Relaxed structures from a DFT study of a regular Zn-O bond near the interface of amorphous Al2O3 on amorphous InGa3Zn2O8

They can include metastable forms and reference structures, such as a clean host or a free molecule. Learned potentials proposed many of the starting structures, and made any amorphous part.

A reaction's end (Al52Ga30H2In10O159Zn20), relaxed in r2SCAN:
273
Lattice="11 0 0 0 11 0 0 0 25.3497" pbc="T T T"
O 8.017 9.308 0.146
Ga 8.342 3.893 0.174
O 0.322 9.85 0.268
In 2.511 3.856 0.392
O 5.523 7.042 0.621
Zn 3.54 0.754 0.664
Ga 9.623 9.044 0.892
Zn 8.119 0.884 1.047
Ga 5.523 5.166 0.966
Ga 3.433 7.204 0.98
O 5.762 3.189 1.199
O 8.939 5.343 1.242
O 3.647 5.359 1.249
In 10.963 6.154 1.248
O 1.53 7.667 1.19
O 5.714 9.443 1.25
H 4.726 9.504 1.248
H 5.981 10.402 1.292
O 8.964 2.713 1.556
O 0.342 0.946 1.744
O 2.939 2.299 1.714
Zn 10.967 2.824 1.693
O 3.296 10.164 1.766
Zn 1.464 9.6 1.881
O 6.547 0.549 2.209
O 9.06 10.524 2.164
O 9.878 7.761 2.324
O 0.662 4.447 2.393
Ga 6.052 2.214 2.684
O 5.996 5.502 2.81
Zn 8.299 6.371 2.802
O 3.911 7.804 2.752
Ga 10.359 0.33 3.215
Zn 8.79 3.679 3.235
O 7.28 7.942 3.19
Ga 5.606 7.293 3.32
In 7.306 9.975 3.43
Ga 2.814 2.025 3.5
Ga 3.811 9.871 3.514
O 0.429 9.784 3.606
O 4.639 2.559 3.898
Zn 4.747 4.617 3.934
O 0.965 6.713 3.902
O 7.318 2.578 3.971
Ga 10.703 8.04 3.968
Ga 1.234 4.814 4.112
O 2.841 0.359 4.175
O 10.027 1.851 4.266
O 8.786 5.218 4.321
Zn 2.81 7.132 4.333
O 5.427 9.78 4.367
O 1.734 2.951 4.61
O 3.084 5.205 4.711
O 8.659 10.689 4.913
O 2.963 8.919 5.05
Ga 8.304 1.536 5.19
O 5.118 7.224 5.152
Zn 1.596 10.332 5.172
Ga 5.472 2.481 5.609
O 5.89 4.286 5.647
O 10.019 7.996 5.64
Zn 10.716 2.888 5.877
O 0.509 4.695 5.865
Ga 4.65 8.86 5.988
O 6.64 1.153 6.079
In 7.825 4.968 6.205
Zn 4.801 5.882 6.438
O 8.77 2.843 6.508
In 2.428 3.881 6.567
Zn 10.736 6.331 6.615
In 9.111 9.577 6.69
O 0.511 10.294 6.697
O 4.031 2.451 6.763
O 4.535 10.46 6.984
O 7.062 9.17 7.174
Ga 6.314 10.832 7.38
O 0.961 2.444 7.457
O 9.18 5.729 7.499
O 1.345 7.055 7.464
O 6.315 6.028 7.663
Zn 1.491 0.565 7.793
O 3.639 5.106 7.77
O 4.214 8.059 7.796
Ga 0.837 8.736 7.774
O 8.83 0.24 8.094
Ga 4.44 1.935 8.475
In 8.05 2.224 8.497
O 10.1 8.829 8.47
O 6.13 1.189 8.688
Zn 2.88 6.714 8.728
Ga 3.86 9.803 8.673
In 6.182 7.837 8.786
O 3.158 0.739 8.908
O 2.014 9.57 8.864
Ga 5.449 4.846 8.954
O 7.124 4.003 9.077
Ga 0.374 2.74 9.223
Zn 8.765 5.137 9.271
O 9.658 3.231 9.546
O 5.501 9.728 9.613
O 0.247 0.872 9.712
O 4.505 3.31 9.682
O 1.615 3.963 9.826
Ga 9.583 10.938 9.8
Ga 9.507 7.91 9.938
O 4.855 6.314 9.975
O 7.78 7.333 9.99
Zn 1.913 0.052 10.377
O 10.056 6.229 10.388
Zn 6.307 0.253 10.563
O 8.21 1.02 10.568
O 2.079 6.94 10.611
Ga 3.079 3.355 10.836
O 9.809 9.482 10.993
In 0.74 5.397 11.205
O 3.013 9.795 11.29
O 2.45 1.748 11.502
In 9.17 2.601 11.688
Zn 7.867 6.315 11.747
Ga 4.459 6.367 11.782
Ga 2.204 8.294 11.891
O 5.318 1.029 12.048
O 3.535 4.683 12.05
O 0.009 3.537 12.072
O 8.204 4.458 12.13
O 6.102 6.901 12.421
Zn 3.687 0.153 12.514
O 10.296 1.041 12.805
Ga 1.071 1.536 12.778
Ga 9.871 9.124 12.854
O 3.51 7.484 12.969
O 8.525 7.846 12.965
O 0.645 8.345 12.995
O 0.667 5.66 13.302
Ga 6.194 1.86 13.399
O 1.98 0.041 13.478
Ga 6.764 8.244 13.546
O 8.039 2.106 13.613
O 5.997 3.673 13.661
Zn 4.117 4.125 13.77
Al 7.835 4.095 13.822
O 6.586 10.041 13.768
Al 0.173 4.069 13.856
O 1.39 2.782 14.03
Al 0.728 7.082 14.283
O 9.725 10.027 14.449
Ga 9.456 0.94 14.58
O 9.542 4.019 14.584
O 7.514 5.615 14.779
Al 3.774 7.516 14.814
O 4.224 5.712 15.001
O 5.532 1.361 15.109
O 5.79 7.621 15.09
O 3.42 9.316 15.088
Al 2.049 10.479 15.126
O 2.124 6.833 15.271
O 10.362 7.292 15.34
Al 6.498 10.844 15.309
O 3.329 3.438 15.51
Al 5.898 5.797 15.617
Al 8.798 6.5 15.721
Al 1.523 2.517 15.807
O 0.858 4.307 15.837
Al 2.561 5.147 15.844
O 8.087 0.378 15.909
O 10.576 1.911 15.87
O 2.345 0.959 16.029
Al 9.986 9.005 15.964
O 0.725 9.665 16.023
O 8.297 8.222 16.08
Al 4.834 2.702 16.161
Al 9.852 3.568 16.372
O 5.865 4.131 16.469
O 5.785 9.807 16.515
Al 6.635 8.219 16.742
Al 4.12 9.366 16.742
O 9.048 5.188 16.919
O 8.159 2.874 16.952
O 4.112 7.651 17.012
O 6.746 6.377 17.17
Al 7.381 4.428 17.36
Al 8.043 1.213 17.478
O 2.654 5.308 17.591
O 2.964 10.211 17.641
O 4.404 1.952 17.656
O 1.639 2.583 17.752
Al 1.217 9.641 17.755
Al 2.776 1.039 17.906
Al 2.934 6.981 18.135
O 10.265 9.135 18.074
O 10.418 3.484 18.182
O 1.48 7.973 18.214
O 6.626 0.61 18.336
Al 1.281 4.348 18.337
O 9.457 0.832 18.472
Al 0.018 1.817 18.52
O 6.943 8.541 18.468
O 0.99 0.23 18.566
O 0.211 5.746 18.57
Al 9.558 5.069 18.95
Al 7.337 6.836 18.936
Al 10.841 7.45 18.939
O 7.613 4.784 19.081
O 9.086 6.878 19.078
Al 5.232 1.554 19.206
Al 9.547 10.262 19.331
Al 6.468 10.047 19.411
O 4.793 9.357 19.616
O 3.485 0.953 19.662
O 3.521 6.805 19.77
O 6.075 2.9 20.123
O 1.959 4.253 20.059
O 6.02 6.42 20.053
O 0.56 1.909 20.239
O 8.065 10.116 20.231
Al 1.08 0.163 20.466
Al 6.224 4.694 20.523
O 5.789 0.453 20.623
Al 4.982 7.827 20.6
O 2.197 9.758 20.579
O 9.882 4.708 20.674
O 0.284 7.515 20.658
Al 3.88 10.482 20.666
Al 3.019 5.495 20.817
O 10.542 10.317 20.753
Al 1.381 3.048 21.241
O 4.438 4.559 21.337
Al 6.661 1.807 21.479
Al 0.11 5.867 21.541
Al 1.832 8.159 21.511
O 6.371 8.575 21.498
O 1.88 6.256 21.928
O 3.686 8.211 21.865
Al 7.703 9.555 21.884
O 8.337 2.337 21.99
O 7.256 4.886 22.032
Al 8.947 4.247 22.148
O 1.081 0.404 22.271
O 2.755 2.452 22.253
O 0.503 3.997 22.404
O 4 10.937 22.479
Al 4.211 3.39 22.646
Al 10.72 10.148 22.573
O 9.814 6.073 22.741
O 9.194 9.045 22.709
O 7.18 0.087 22.841
O 5.695 2.442 22.838
Al 2.564 0.819 23.026
O 0.931 8.826 23.025
O 5.017 6.306 23.311
Al 8.501 1.295 23.445
Al 6.622 5.785 23.455
Al 4.301 7.857 23.455
Al 5.453 10.788 23.537
Al 9.25 7.477 23.594
O 10.026 0.46 23.895
O 9.338 3.827 23.943
O 5.476 9.096 24.036
Al 0.094 3.956 24.073
O 7.586 7.121 24.098
O 4.097 3.474 24.416
O 2.976 7.956 24.635
O 2.148 0.553 24.685
O 7.597 1.966 24.832
Al 5.758 2.578 24.75
O 6.674 4.55 24.805
Al 1.146 8.33 24.751
O 5.138 0.86 24.913
O 0.977 5.14 25.022
O 10.385 7.627 24.974
O 0.551 2.576 25.089
Al 0.441 0.713 25.215
Al 6.597 8.303 25.22

A reaction's end (Al52Ga30H2In10O159Zn20), relaxed in r2SCAN:
273
Lattice="11 0 0 0 11 0 0 0 25.3497" pbc="T T T"
O 7.999 9.425 0.097
Ga 8.352 3.893 0.197
O 0.305 9.874 0.276
In 2.502 3.862 0.416
O 5.563 7.015 0.52
Zn 3.55 0.688 0.665
Zn 7.825 0.409 0.776
Ga 5.521 5.163 0.94
Ga 9.621 9.06 0.885
Ga 3.499 7.27 0.965
O 5.621 9.319 1.13
O 5.778 3.178 1.193
O 3.656 5.394 1.218
O 8.934 5.433 1.167
In 10.979 6.172 1.248
O 1.544 7.687 1.174
H 5.752 10.28 1.327
O 8.933 2.798 1.604
O 0.312 0.976 1.744
O 2.959 2.278 1.699
Zn 10.894 2.852 1.687
O 3.189 10.221 1.848
H 6.074 8.84 1.856
Zn 1.416 9.602 1.907
O 6.428 0.432 2.213
O 9.007 10.501 2.189
O 9.838 7.782 2.319
O 0.711 4.447 2.353
Ga 6.083 2.155 2.641
Zn 8.25 6.438 2.718
O 5.987 5.496 2.801
O 3.931 7.787 2.768
O 7.132 8.044 2.963
Ga 10.315 0.362 3.184
Zn 8.69 3.753 3.234
Ga 5.573 7.223 3.433
Ga 2.822 1.987 3.48
Ga 3.813 9.883 3.513
O 0.382 9.802 3.623
In 7.316 10.033 3.573
O 4.658 2.533 3.862
Zn 4.72 4.561 3.886
O 0.905 6.708 3.863
O 7.309 2.526 3.964
Ga 10.662 8.055 3.97
Ga 1.245 4.8 4.085
O 2.885 0.372 4.276
O 10.034 1.848 4.296
O 8.676 5.306 4.288
Zn 2.738 7.145 4.271
O 5.413 9.76 4.402
O 1.773 2.964 4.588
O 3.091 5.243 4.676
O 2.951 8.892 5.046
O 8.688 10.702 4.976
Ga 8.322 1.558 5.215
O 5.213 7.227 5.24
Zn 1.58 10.329 5.163
Ga 5.479 2.462 5.577
O 5.879 4.276 5.617
O 9.97 7.986 5.635
O 0.502 4.694 5.833
Zn 10.704 2.896 5.887
Ga 4.606 8.846 6.015
O 6.643 1.134 6.072
In 7.792 5.005 6.208
Zn 4.773 5.831 6.434
O 8.751 2.874 6.518
In 2.422 3.858 6.548
Zn 10.731 6.33 6.605
O 4.047 2.448 6.749
In 9.144 9.584 6.74
O 0.514 10.27 6.708
O 4.532 10.447 7.006
O 7.091 9.177 7.208
Ga 6.31 10.824 7.383
O 0.955 2.438 7.454
O 9.178 5.725 7.493
O 1.344 7.044 7.452
O 6.296 6.004 7.669
Zn 1.487 0.554 7.798
O 3.606 5.089 7.763
O 4.201 8.054 7.82
Ga 0.854 8.722 7.795
O 8.87 0.259 8.119
Ga 4.445 1.935 8.462
In 8.054 2.23 8.512
O 10.118 8.804 8.487
O 6.136 1.187 8.686
Zn 2.875 6.693 8.73
Ga 3.862 9.802 8.704
In 6.18 7.829 8.785
O 3.159 0.747 8.908
O 2.015 9.577 8.88
Ga 5.465 4.836 8.982
O 7.138 4.004 9.117
Ga 0.383 2.741 9.228
Zn 8.779 5.141 9.273
O 9.668 3.235 9.55
O 5.508 9.724 9.626
O 0.26 0.88 9.731
O 4.508 3.305 9.677
O 1.621 3.964 9.832
Ga 9.591 10.96 9.835
O 4.854 6.307 9.98
O 7.779 7.322 9.988
Ga 9.503 7.912 9.957
Zn 1.927 0.066 10.391
O 10.059 6.231 10.398
Zn 6.308 0.255 10.57
O 8.207 1.034 10.584
O 2.081 6.943 10.612
Ga 3.086 3.353 10.839
O 9.801 9.489 11.004
In 0.744 5.398 11.212
O 3.026 9.796 11.291
O 2.458 1.75 11.513
In 9.174 2.613 11.698
Zn 7.863 6.315 11.752
Ga 4.457 6.37 11.788
Ga 2.207 8.298 11.892
O 5.321 1.031 12.053
O 0.009 3.546 12.079
O 8.202 4.463 12.139
O 3.541 4.682 12.05
O 6.1 6.908 12.421
Zn 3.697 0.147 12.529
O 10.298 1.041 12.808
Ga 1.075 1.53 12.786
Ga 9.87 9.126 12.864
O 3.508 7.488 12.975
O 8.524 7.847 12.968
O 0.646 8.348 12.994
O 0.678 5.664 13.306
Ga 6.198 1.86 13.405
O 1.986 0.034 13.482
O 8.043 2.109 13.621
Ga 6.764 8.246 13.552
O 5.999 3.672 13.665
Zn 4.12 4.124 13.772
Al 7.834 4.098 13.829
O 6.585 10.044 13.771
Al 0.178 4.076 13.866
O 1.394 2.783 14.027
Al 0.734 7.088 14.285
O 9.721 10.029 14.457
Ga 9.454 0.942 14.587
O 9.543 4.028 14.588
O 7.512 5.617 14.784
Al 3.779 7.524 14.825
O 4.224 5.716 15
O 5.531 1.36 15.112
O 5.794 7.622 15.096
O 3.435 9.323 15.097
Al 2.061 10.479 15.135
O 2.126 6.843 15.278
O 10.364 7.293 15.338
Al 6.497 10.842 15.315
O 3.331 3.441 15.51
Al 5.896 5.8 15.623
Al 8.801 6.498 15.72
Al 1.525 2.524 15.803
O 0.863 4.315 15.825
Al 2.564 5.151 15.839
O 8.083 0.382 15.914
O 10.577 1.919 15.868
O 2.345 0.968 16.026
Al 9.988 9.005 15.969
O 0.729 9.661 16.019
O 8.302 8.218 16.088
Al 4.833 2.701 16.163
Al 9.84 3.565 16.373
O 5.861 4.133 16.471
O 5.792 9.802 16.522
Al 6.644 8.22 16.756
Al 4.129 9.368 16.762
O 9.044 5.189 16.924
O 8.152 2.874 16.957
O 4.108 7.648 17.01
O 6.741 6.374 17.18
Al 7.375 4.43 17.365
Al 8.026 1.21 17.489
O 2.652 5.306 17.588
O 2.952 10.218 17.627
O 4.403 1.949 17.658
O 1.639 2.59 17.748
Al 1.216 9.641 17.752
Al 2.774 1.044 17.9
Al 2.928 6.978 18.129
O 10.267 9.136 18.068
O 10.419 3.492 18.177
O 1.479 7.976 18.224
Al 1.281 4.352 18.336
O 6.621 0.598 18.355
O 9.464 0.846 18.453
Al 0.019 1.824 18.508
O 6.944 8.53 18.484
O 0.984 0.234 18.557
O 0.213 5.75 18.569
Al 9.56 5.071 18.947
Al 7.338 6.828 18.946
Al 10.839 7.451 18.946
O 7.61 4.783 19.086
O 9.087 6.877 19.085
Al 5.235 1.534 19.204
Al 9.565 10.284 19.314
Al 6.461 9.998 19.482
O 4.745 9.357 19.557
O 3.468 0.953 19.66
O 3.528 6.79 19.758
O 6.08 2.883 20.13
O 1.958 4.259 20.061
O 6.023 6.416 20.071
O 0.559 1.917 20.229
O 8.094 10.18 20.219
Al 1.085 0.173 20.452
Al 6.227 4.682 20.528
O 5.762 0.435 20.634
Al 4.965 7.83 20.553
O 2.182 9.755 20.569
O 9.886 4.71 20.671
O 0.282 7.504 20.667
O 10.555 10.318 20.743
Al 3.864 10.473 20.651
Al 3.032 5.488 20.819
Al 1.385 3.045 21.238
O 4.444 4.544 21.342
O 6.385 8.685 21.334
Al 6.67 1.782 21.477
Al 0.13 5.846 21.541
Al 1.826 8.163 21.505
O 3.69 8.233 21.833
O 1.898 6.261 21.928
Al 7.731 9.597 21.858
O 8.345 2.353 21.968
O 7.271 4.885 22.03
Al 8.953 4.225 22.136
O 1.081 0.42 22.257
O 2.754 2.458 22.258
O 0.505 3.996 22.399
O 3.977 10.943 22.468
Al 10.729 10.168 22.564
Al 4.217 3.377 22.653
O 9.201 9.053 22.692
O 7.201 0.123 22.81
O 5.696 2.412 22.842
O 9.847 6.048 22.763
Al 2.553 0.828 23.028
O 0.931 8.836 23.026
O 5.059 6.349 23.235
Al 8.538 1.355 23.443
Al 6.642 5.787 23.449
Al 4.301 7.875 23.421
Al 5.452 10.823 23.481
Al 9.293 7.48 23.56
O 10.036 0.473 23.882
O 9.33 3.769 23.937
O 5.521 9.112 23.917
Al 0.091 3.967 24.071
O 7.617 7.154 24.052
O 4.107 3.472 24.424
O 3 7.995 24.621
O 2.142 0.553 24.685
Al 5.763 2.563 24.755
O 6.69 4.54 24.789
Al 1.162 8.361 24.758
O 5.158 0.828 24.915
O 7.596 1.905 24.856
O 0.973 5.158 25.009
O 10.371 7.67 24.975
O 0.559 2.594 25.091
Al 6.602 8.315 25.102
Al 0.439 0.738 25.228

A reaction's end (Al52Ga30H2In10O159Zn20), relaxed in r2SCAN:
273
Lattice="11 0 0 0 11 0 0 0 25.3497" pbc="T T T"
Ga 8.336 4 0.171
O 0.374 9.851 0.248
In 2.504 3.826 0.377
O 5.348 6.894 0.381
H 7.676 9.959 0.477
Zn 3.597 0.717 0.681
Ga 9.742 9.045 0.893
Ga 5.447 5.12 0.986
Ga 3.408 7.172 0.997
Zn 8.072 1.126 1.188
O 5.737 3.204 1.206
O 8.887 5.467 1.211
O 1.508 7.673 1.198
In 10.95 6.16 1.293
O 3.572 5.308 1.352
H 5.318 9.508 1.403
O 8.969 2.838 1.559
O 6.138 9.008 1.552
O 0.261 0.93 1.729
O 2.905 2.267 1.708
Zn 10.988 2.809 1.706
O 3.35 10.131 1.744
Zn 1.508 9.62 1.878
O 8.999 10.52 2.014
O 6.503 0.584 2.23
O 9.851 7.798 2.322
O 0.567 4.445 2.437
Ga 5.987 2.231 2.708
O 3.906 7.766 2.749
O 5.996 5.616 2.774
Zn 8.235 6.336 2.856
Ga 10.257 0.297 3.205
Zn 8.844 3.665 3.305
In 7.242 9.924 3.32
Ga 5.636 7.43 3.39
Ga 2.789 2.045 3.503
Ga 3.786 9.864 3.498
O 7.393 7.868 3.632
O 0.388 9.798 3.567
O 4.593 2.632 3.904
Zn 4.739 4.715 3.909
O 0.937 6.714 3.881
O 7.281 2.634 3.967
Ga 10.684 8.047 3.971
Ga 1.199 4.816 4.129
O 2.841 0.368 4.156
O 9.975 1.888 4.203
Zn 2.802 7.116 4.312
O 5.391 9.681 4.348
O 8.831 5.213 4.36
O 1.676 2.93 4.618
O 3.043 5.177 4.713
O 8.676 10.708 4.783
O 2.888 8.928 5.028
Ga 8.263 1.543 5.149
Zn 1.556 10.371 5.133
O 4.971 7.204 5.17
Ga 5.468 2.529 5.592
O 5.886 4.332 5.63
O 10.071 8.032 5.671
Zn 10.704 2.877 5.864
O 0.493 4.697 5.886
O 6.598 1.139 6.009
Ga 4.547 8.847 6
In 7.821 4.989 6.213
O 8.749 2.839 6.482
Zn 4.784 5.868 6.47
In 2.417 3.885 6.567
Zn 10.729 6.333 6.629
In 9.09 9.614 6.634
O 0.482 10.335 6.665
O 4.042 2.478 6.765
O 4.496 10.458 6.973
O 7.067 9.2 7.174
Ga 6.275 10.842 7.329
O 0.957 2.442 7.45
O 9.165 5.758 7.513
O 1.312 7.081 7.491
O 6.304 6.046 7.674
Ga 0.799 8.772 7.737
Zn 1.502 0.567 7.785
O 3.612 5.109 7.794
O 4.182 8.073 7.825
O 8.854 0.275 8.034
Ga 4.449 1.955 8.476
In 8.061 2.225 8.483
O 10.073 8.908 8.483
O 6.135 1.192 8.647
Zn 2.853 6.725 8.732
Ga 3.843 9.822 8.691
In 6.176 7.859 8.785
O 1.982 9.626 8.816
O 3.171 0.761 8.92
Ga 5.455 4.859 8.973
O 7.127 4.005 9.059
Ga 0.375 2.741 9.216
Zn 8.767 5.135 9.277
O 9.661 3.241 9.539
O 5.49 9.739 9.614
O 0.242 0.881 9.708
O 4.519 3.318 9.695
Ga 9.6 10.902 9.734
O 1.616 3.962 9.829
Ga 9.504 7.922 9.929
O 4.866 6.324 9.988
O 7.775 7.356 9.995
Zn 1.899 0.068 10.373
O 10.05 6.24 10.385
Zn 6.327 0.258 10.54
O 8.23 1.001 10.528
O 2.066 6.944 10.61
Ga 3.083 3.361 10.839
O 9.82 9.485 10.995
In 0.731 5.397 11.201
O 3.001 9.794 11.261
O 2.46 1.751 11.509
In 9.18 2.578 11.675
Zn 7.883 6.315 11.744
Ga 4.476 6.364 11.792
Ga 2.206 8.293 11.888
O 5.336 1.021 12.036
O 0.012 3.531 12.068
O 8.22 4.452 12.123
O 3.542 4.685 12.057
O 6.118 6.89 12.434
Zn 3.697 0.15 12.485
O 10.311 1.039 12.814
Ga 1.086 1.532 12.788
Ga 9.882 9.126 12.85
O 3.521 7.492 12.963
O 8.54 7.842 12.969
O 0.657 8.343 13.002
O 0.667 5.655 13.303
Ga 6.201 1.856 13.393
O 2.003 0.036 13.478
Ga 6.781 8.242 13.548
O 8.048 2.098 13.602
O 6.008 3.669 13.655
Al 0.175 4.061 13.846
Zn 4.127 4.12 13.776
Al 7.848 4.09 13.815
O 6.599 10.039 13.769
O 1.396 2.782 14.039
Al 0.737 7.075 14.285
O 9.741 10.023 14.45
Ga 9.47 0.937 14.583
O 9.554 4.007 14.586
O 7.529 5.608 14.778
Al 3.784 7.511 14.806
O 4.237 5.71 15.003
O 5.544 1.361 15.108
O 5.8 7.619 15.09
O 3.426 9.306 15.093
Al 2.061 10.475 15.127
O 2.137 6.826 15.269
O 10.375 7.286 15.347
Al 6.51 10.844 15.308
O 3.34 3.436 15.519
Al 5.912 5.795 15.616
Al 8.808 6.497 15.724
Al 1.537 2.513 15.817
O 8.1 0.377 15.909
O 10.59 1.904 15.88
O 0.873 4.301 15.866
Al 2.576 5.147 15.859
O 2.359 0.953 16.037
Al 10.001 9.001 15.962
O 0.739 9.662 16.032
O 8.309 8.221 16.078
Al 4.846 2.697 16.168
Al 9.87 3.563 16.376
O 5.878 4.128 16.469
O 5.793 9.807 16.513
Al 6.644 8.219 16.74
Al 4.13 9.359 16.739
O 9.061 5.182 16.92
O 8.173 2.869 16.957
O 4.138 7.648 17.031
O 6.761 6.377 17.168
Al 7.394 4.423 17.359
Al 8.06 1.207 17.479
O 2.677 5.311 17.609
O 4.418 1.948 17.667
O 2.986 10.203 17.654
O 1.656 2.576 17.766
Al 1.235 9.634 17.765
Al 2.794 1.03 17.919
O 10.285 9.127 18.087
O 10.428 3.476 18.188
Al 2.967 6.983 18.164
O 1.504 7.965 18.222
O 6.639 0.602 18.331
Al 1.291 4.346 18.333
O 9.465 0.818 18.484
Al 0.03 1.809 18.527
O 6.961 8.549 18.462
O 1.006 0.226 18.574
O 0.22 5.742 18.562
Al 9.569 5.068 18.948
Al 7.351 6.843 18.93
Al 10.858 7.444 18.938
O 7.622 4.789 19.077
O 9.101 6.877 19.079
Al 5.251 1.547 19.217
Al 9.551 10.245 19.341
Al 6.483 10.057 19.401
O 3.518 0.928 19.676
O 4.839 9.336 19.675
O 3.54 6.813 19.809
O 6.104 2.906 20.107
O 1.95 4.257 20.069
O 6.053 6.439 20.07
O 8.069 10.074 20.243
O 0.567 1.901 20.25
Al 1.082 0.156 20.475
Al 6.241 4.7 20.512
O 5.843 0.465 20.636
O 2.191 9.749 20.569
O 9.898 4.7 20.671
O 0.302 7.501 20.657
Al 5.013 7.813 20.691
Al 3.877 10.445 20.689
Al 3.031 5.484 20.824
O 10.542 10.317 20.767
Al 1.382 3.045 21.25
O 4.444 4.524 21.302
Al 6.68 1.835 21.472
Al 0.131 5.856 21.534
Al 1.843 8.154 21.517
O 6.363 8.57 21.633
O 1.898 6.248 21.941
O 3.676 8.273 21.901
Al 7.709 9.559 21.908
O 8.357 2.323 22.008
O 7.281 4.872 22.019
Al 8.968 4.234 22.146
O 1.098 0.388 22.284
O 2.758 2.446 22.259
O 0.503 3.99 22.416
O 4.02 10.936 22.49
Al 4.218 3.383 22.63
Al 10.728 10.14 22.581
O 9.834 6.066 22.736
O 9.201 9.03 22.718
O 5.712 2.46 22.829
O 7.197 0.059 22.903
Al 2.58 0.815 23.039
O 0.927 8.811 23.023
O 5.062 6.36 23.088
Al 6.613 5.768 23.425
Al 8.502 1.29 23.474
Al 4.3 7.851 23.482
Al 9.256 7.456 23.578
Al 5.46 10.775 23.565
O 10.03 0.447 23.907
O 9.337 3.852 23.954
Al 0.091 3.972 24.086
O 7.596 7.076 24.137
O 5.436 9.107 24.185
O 4.108 3.526 24.4
O 2.943 7.873 24.621
O 2.169 0.576 24.702
Al 5.777 2.606 24.736
Al 1.159 8.301 24.74
O 7.604 1.987 24.846
O 6.648 4.533 24.778
O 5.145 0.895 24.893
O 10.367 7.647 24.974
O 0.558 2.584 25.088
O 0.958 5.148 25.055
Al 0.452 0.722 25.211
Al 6.532 8.151 25.249
O 8.075 9.224 25.346
